Relaxed crystal structures

YbRu2Ir2Sb12 (C2/m), relaxed in r2SCAN:
{"group": "C2/m", "cell": {"a": 13.175, "b": 9.339, "c": 9.339, "beta": 134.85}, "sites": [["Yb", "2a", 0, 0, 0], ["Ru", "4e", 0.25, 0.25, 0], ["Ir", "4f", 0.25, 0.25, 0.5], ["Sb", "8j", 0.1554, 0.3399, 0.1541], ["Sb", "8j", 0.0021, 0.1554, 0.6621], ["Sb", "4i", 0.3379, 0, 0.1806], ["Sb", "4i", 0.3419, 0, 0.4955]]}

Rb2RuAs2 (Ibam), relaxed in r2SCAN:
{"group": "Ibam", "cell": {"a": 7.595, "b": 13.826, "c": 6.076}, "sites": [["Ru", "4a", 0, 0, 0.25], ["As", "8j", 0.1706, 0.0942, 0], ["Rb", "8j", 0.1532, 0.3507, 0]]}

Rb2RuAs2 (Fd-3m), relaxed in r2SCAN:
{"group": "Fd-3m", "origin": 2, "cell": {"a": 10.749}, "sites": [["Ru", "8a", 0.125, 0.125, 0.125], ["As", "16c", 0, 0, 0], ["Rb", "16d", 0.5, 0.5, 0.5]]}

K4RuSn4 (P4/mcc), relaxed in r2SCAN:
{"group": "P4/mcc", "cell": {"a": 10.318, "c": 6.096}, "sites": [["Ru", "2a", 0, 0, 0.25], ["Sn", "8m", 0.207, 0.0787, 0], ["K", "8m", 0.4142, 0.8025, 0]]}

K2RuSn4 (I4/mcm), relaxed in r2SCAN:
{"group": "I4/mcm", "cell": {"a": 13.343, "c": 5.745}, "sites": [["K", "8h", 0.1626, 0.6626, 0], ["Ru", "4a", 0, 0, 0.25], ["Sn", "16k", 0.0633, 0.1625, 0]]}

Ru4TlSb9Te3 (R3), relaxed in r2SCAN:
{"group": "R3", "cell": {"a": 13.272, "c": 8.114}, "sites": [["Tl", "3a", 0, 0, -0.0256], ["Ru", "3a", 0, 0, 0.5053], ["Ru", "9b", 0.4992, -0.0006, 0.5021], ["Sb", "9b", 0.1612, 0.9937, 0.3258], ["Sb", "9b", 0.8312, 0.0072, 0.6652], ["Sb", "9b", 0.0605, 0.7835, 0.1236], ["Te", "9b", 0.9369, 0.2161, 0.8764]]}

Rb2Ru2Re4Te11 (C2/c), relaxed in r2SCAN:
{"group": "C2/c", "cell": {"a": 18.305, "b": 10.533, "c": 13.188, "beta": 117.76}, "sites": [["Rb", "8f", 0.4425, 0.2484, 0.5817], ["Re", "8f", 0.3512, 0.1713, 0.0942], ["Re", "8f", 0.208, 0.1863, 0.0952], ["Ru", "8f", 0.2875, 0.4012, 0.0957], ["Te", "8f", 0.4319, 0.3844, 0.0915], ["Te", "8f", 0.2696, 0.955, 0.092], ["Te", "8f", 0.1415, 0.4185, 0.0928], ["Te", "8f", 0.3458, 0.2597, 0.2796], ["Te", "8f", 0.3541, 0.6098, 0.2513], ["Te", "4e", 0, 0.5423, 0.25]]}

LaRu3IrSb12 (R-3), relaxed in r2SCAN:
{"group": "R-3", "cell": {"a": 13.197, "c": 8.103}, "sites": [["La", "3a", 0, 0, 0], ["Ir", "3b", 0, 0, 0.5], ["Ru", "9d", 0.5, 0, 0.5], ["Sb", "18f", 0.1669, 0.9908, 0.3303], ["Sb", "18f", 0.0608, 0.7816, 0.121]]}

Ru3IrHgSb9Te3 (R3), relaxed in r2SCAN:
{"group": "R3", "cell": {"a": 13.247, "c": 8.111}, "sites": [["Hg", "3a", 0, 0, 0.0013], ["Ir", "3a", 0, 0, 0.5044], ["Ru", "9b", 0.4991, -0.0007, 0.5021], ["Sb", "9b", 0.1617, 0.9921, 0.3226], ["Sb", "9b", 0.8323, 0.0079, 0.6699], ["Sb", "9b", 0.0605, 0.7829, 0.1232], ["Te", "9b", 0.9369, 0.2152, 0.8766]]}

AgNb3Ru3Te8 (R3), relaxed in PBEsol:
{"group": "R3", "cell": {"a": 10.113, "c": 11.993}, "sites": [["Ag", "3a", 0, 0, 0], ["Nb", "9b", 0.0131, 0.1648, 0.4104], ["Ru", "9b", 0.983, 0.8352, 0.6037], ["Te", "9b", 0.3404, 0.3037, 0.425], ["Te", "9b", 0.6724, 0.7116, 0.5978], ["Te", "3a", 0, 0, 0.2249], ["Te", "3a", 0, 0, 0.7745]]}

ThSn6Ru4Te6 (R-3), relaxed in PBEsol:
{"group": "R-3", "cell": {"a": 13.951, "c": 14.763}, "sites": [["Th", "3a", 0, 0, 0], ["Th", "3b", 0, 0, 0.5], ["Ru", "6c", 0, 0, 0.282], ["Ru", "18f", 0.8245, 0.6803, 0.0638], ["Sn", "18f", 0.1724, 1.0221, 0.1924], ["Te", "18f", 0.039, 0.8083, 0.0858], ["Te", "18f", 0.1813, 1.0156, 0.642], ["Sn", "18f", 0.0224, 0.7346, 0.5989]]}

ThSn6Ru4Te6 (R-3), relaxed in PBEsol:
{"group": "R-3", "cell": {"a": 13.147, "c": 16.222}, "sites": [["Th", "3a", 0, 0, 0], ["Th", "3b", 0, 0, 0.5], ["Ru", "6c", 0, 0, 0.258], ["Ru", "18f", 0.1662, 0.3298, 0.0823], ["Sn", "18f", 0.8341, -0.0021, 0.1708], ["Te", "18f", 0.9373, 0.2094, 0.0619], ["Te", "18f", 0.8366, 0.0118, 0.6586], ["Sn", "18f", 0.9454, 0.2269, 0.5538]]}

LaSn6Ru3IrTe6 (R-3), relaxed in PBEsol:
{"group": "R-3", "cell": {"a": 13.174, "c": 16.267}, "sites": [["La", "3a", 0, 0, 0], ["La", "3b", 0, 0, 0.5], ["Ir", "6c", 0, 0, 0.2551], ["Ru", "18f", 0.1664, 0.3309, 0.0816], ["Sn", "18f", 0.8321, 0.9994, 0.1687], ["Te", "18f", 0.937, 0.2125, 0.0625], ["Te", "18f", 0.835, 0.0126, 0.6605], ["Sn", "18f", 0.9453, 0.2254, 0.5535]]}

LaSn6Ru3IrTe6 (R-3), relaxed in r2SCAN:
{"group": "R-3", "cell": {"a": 13.295, "c": 16.403}, "sites": [["La", "3a", 0, 0, 0], ["La", "3b", 0, 0, 0.5], ["Ir", "6c", 0, 0, 0.253], ["Ru", "18f", 0.1675, 0.3314, 0.0824], ["Sn", "18f", 0.8317, 0.9992, 0.1683], ["Te", "18f", 0.9371, 0.2125, 0.0627], ["Te", "18f", 0.836, 0.0128, 0.6608], ["Sn", "18f", 0.9451, 0.2252, 0.5535]]}

LaSn6Ru3IrTe6 (R-3), relaxed in r2SCAN:
{"group": "R-3", "cell": {"a": 13.275, "c": 8.232}, "sites": [["La", "3a", 0, 0, 0], ["Ir", "3b", 0, 0, 0.5], ["Ru", "9d", 0.5, 0, 0.5], ["Sn", "18f", 0.1681, -0.0008, 0.3362], ["Te", "18f", 0.0622, 0.7872, 0.1219]]}

ThSn6Ru4Te6 (R-3), no spin, relaxed in r2SCAN:
{"group": "R-3", "cell": {"a": 13.248, "c": 8.236}, "sites": [["Th", "3a", 0, 0, 0], ["Ru", "3b", 0, 0, 0.5], ["Ru", "9d", 0.5, 0, 0.5], ["Sn", "18f", 0.1672, 0.0008, 0.338], ["Te", "18f", 0.0611, 0.7896, 0.1195]]}

LaSn6Ru3IrTe6 (R3), relaxed in r2SCAN:
{"group": "R3", "cell": {"a": 13.266, "c": 8.244}, "sites": [["La", "3a", 0, 0, 0.0535], ["Ir", "3a", 0, 0, 0.4752], ["Ru", "9b", 0.5041, 0.0085, 0.5], ["Te", "9b", 0.1718, 0.9874, 0.335], ["Te", "9b", 0.0608, 0.7757, 0.1148], ["Sn", "9b", 0.8387, -0.001, 0.6762], ["Sn", "9b", 0.9433, 0.2101, 0.8814]]}
